Relaxed surfaces of Ba3Li2Te2F4 (I4/mmm)

Miller indices refer to the conventional cell with roughly a = 4.5 Å, c = 25.3 Å. A slab's termination, or an adsorbate's site, needn't be the most stable one. Unless it was free, the lattice is the bulk crystal's, which may come from another functional.

A (105) slab (12 Ba, 16 F, 8 Li and 8 Te atoms), relaxed in r2SCAN:
44
Lattice="4.4629 0 0 -2.2314 17.0824 0 0 0 27.9052" pbc="T T F"
F 0 1.266 8.148
Li 2.231 11.681 8.098
F 2.231 5.028 8.315
Te 2.231 9.016 8.579
Ba 2.231 15.882 8.827
Te 0 13.123 8.908
Ba 2.231 2.541 9.012
Ba 0 6.232 9.117
Li 0 10.226 9.567
F 0 16.952 9.651
F 0 3.643 9.962
Li 2.231 8.873 11.313
F 2.231 15.559 11.349
F 2.231 2.187 11.601
Ba 2.231 12.916 11.912
Te 2.231 6.141 12.022
Ba 0 16.712 12.377
Te 0 10.161 12.457
Ba 0 3.354 12.608
F 0 14.079 12.902
Li 0 7.424 13.089
F 0 0.74 13.325
F 2.231 12.614 14.58
Li 2.231 5.93 14.816
F 0 16.357 15.004
Ba 2.231 9.999 15.298
Te 2.231 3.193 15.448
Ba 0 13.724 15.528
Te 0 7.212 15.883
Ba 0 0.438 15.993
F 0 11.167 16.304
Li 0 4.48 16.592
F 2.231 14.876 16.556
F 2.231 9.71 17.944
Li 2.231 3.127 18.339
F 0 13.484 18.254
Ba 2.231 7.122 18.788
Ba 0 10.813 18.893
Te 2.231 0.231 18.997
Ba 2.231 14.554 19.078
Te 0 4.338 19.326
F 0 8.326 19.59
Li 0 1.672 19.807
F 2.231 12.087 19.757

A (103) slab (9 Ba, 12 F, 6 Li and 6 Te atoms), relaxed in r2SCAN:
33
Lattice="4.4629 0 0 -2.2314 14.565 0 0 0 27.2503" pbc="T T F"
Te 0 4.093 7.882
F 0 0.178 8.505
Li 2.231 5.269 8.543
Ba 2.231 1.549 8.974
F 0 11.095 9.222
Ba 2.231 12.523 9.75
Ba 0 8.83 10.38
Li 0 4.642 10.516
F 0 13.811 10.456
F 2.231 10.062 10.959
Te 2.231 6.247 11.275
Te 0 2.18 11.904
F 2.231 12.805 12.37
Li 2.231 3.692 12.594
F 0 9.14 12.928
Ba 0 14.194 13.055
Ba 2.231 10.463 13.625
Ba 0 6.731 14.195
F 0 11.786 14.322
Li 0 2.668 14.656
F 2.231 8.12 14.88
Te 2.231 4.18 15.346
Te 0 0.113 15.975
F 2.231 10.863 16.291
Li 2.231 1.718 16.734
F 0 7.114 16.795
Ba 0 12.095 16.871
Ba 2.231 8.402 17.5
F 0 9.83 18.028
Ba 0 4.811 18.277
Li 0 1.091 18.708
F 2.231 6.182 18.745
Te 2.231 2.267 19.368

A (116) slab (15 Ba, 20 F, 10 Li and 10 Te atoms), relaxed in r2SCAN:
55
Lattice="6.3115 0 0 0 16.0297 0 0 0 27.557" pbc="T T F"
Ba 0 12.697 8.177
Te 3.156 2.957 8.369
F 1.474 10.707 8.449
F 4.838 10.707 8.449
Li 1.783 0.745 8.748
Li 4.528 0.745 8.748
Te 3.156 14.33 8.748
Ba 0 8.575 8.943
F 1.422 6.516 9.274
F 4.889 6.516 9.274
Ba 0 4.363 9.457
Ba 3.156 10.958 10.453
Te 0 0.904 10.791
F 1.576 8.912 10.971
F 4.735 8.912 10.971
Ba 3.156 6.663 11.195
Li 1.612 14.718 11.152
Li 4.699 14.718 11.152
Te 0 12.456 11.55
F 1.559 4.547 11.643
F 4.753 4.547 11.643
Ba 3.156 2.485 11.97
Ba 0 9.097 13.114
F 1.57 7.012 13.439
F 4.741 7.012 13.439
Te 3.156 15.126 13.416
Ba 0 4.847 13.779
Li 1.611 12.862 13.779
Li 4.701 12.862 13.779
F 1.57 2.682 14.118
F 4.741 2.682 14.118
Te 3.156 10.598 14.141
Ba 0 0.597 14.443
Ba 3.156 7.209 15.587
F 1.559 5.147 15.914
F 4.753 5.147 15.914
Te 0 13.268 16.007
Ba 3.156 3.031 16.362
Li 1.612 11.006 16.405
Li 4.699 11.006 16.405
F 1.576 0.782 16.586
F 4.735 0.782 16.586
Te 0 8.79 16.766
Ba 3.156 14.766 17.104
Ba 0 5.331 18.1
F 1.422 3.178 18.283
F 4.889 3.178 18.283
Ba 0 1.119 18.614
Li 1.783 8.949 18.809
Li 4.528 8.949 18.809
Te 3.156 11.394 18.809
F 1.474 15.016 19.108
F 4.838 15.016 19.108
Te 3.156 6.737 19.188
Ba 0 13.026 19.38

A (1 1 10) slab (18 Ba, 24 F, 12 Li and 12 Te atoms), relaxed in r2SCAN:
66
Lattice="6.3115 0 0 0 20.4032 0 0 0 26.4143" pbc="T T F"
Te 0 18.61 7.792
Ba 0 6.432 8.106
Li 1.4 0.449 8.2
Li 4.911 0.449 8.2
F 1.462 8.458 8.223
F 4.85 8.458 8.223
Te 0 2.908 8.344
Ba 0 10.702 8.478
F 1.456 12.813 8.494
F 4.856 12.813 8.494
Ba 0 14.99 8.659
Te 3.156 16.101 9.918
Ba 3.156 3.802 9.954
F 1.63 6.033 10.018
F 4.682 6.033 10.018
Li 1.575 18.384 9.991
Li 4.737 18.384 9.991
Ba 3.156 8.298 10.283
Te 3.156 0.345 10.356
F 1.558 10.402 10.491
F 4.753 10.402 10.491
Ba 3.156 12.621 10.491
Ba 0 1.412 11.825
Te 0 13.682 11.938
F 1.587 3.599 12.049
F 4.724 3.599 12.049
Ba 0 5.773 12.227
Li 1.588 15.971 12.186
Li 4.723 15.971 12.186
F 1.566 7.921 12.427
F 4.745 7.921 12.427
Te 0 18.269 12.423
Ba 0 10.134 12.68
Ba 3.156 19.349 13.734
F 1.59 1.159 13.987
F 4.722 1.159 13.987
Te 3.156 11.215 13.991
Ba 3.156 3.307 14.187
Li 1.567 13.512 14.229
Li 4.744 13.512 14.229
F 1.569 5.482 14.365
F 4.743 5.482 14.365
Te 3.156 15.802 14.476
Ba 3.156 7.668 14.589
Ba 0 16.863 15.923
F 1.598 19.082 15.923
F 4.714 19.082 15.923
Ba 0 0.783 16.132
Te 0 8.735 16.058
F 1.526 3.047 16.396
F 4.786 3.047 16.396
Li 1.581 11.099 16.424
Li 4.73 11.099 16.424
Ba 0 5.278 16.46
Te 0 13.383 16.497
Ba 3.156 14.494 17.756
F 1.7 16.671 17.92
F 4.612 16.671 17.92
Ba 3.156 18.781 17.937
Te 3.156 6.173 18.07
F 1.694 0.623 18.191
F 4.617 0.623 18.191
Li 1.756 8.632 18.215
Li 4.556 8.632 18.215
Ba 3.156 2.648 18.309
Te 3.156 10.874 18.623
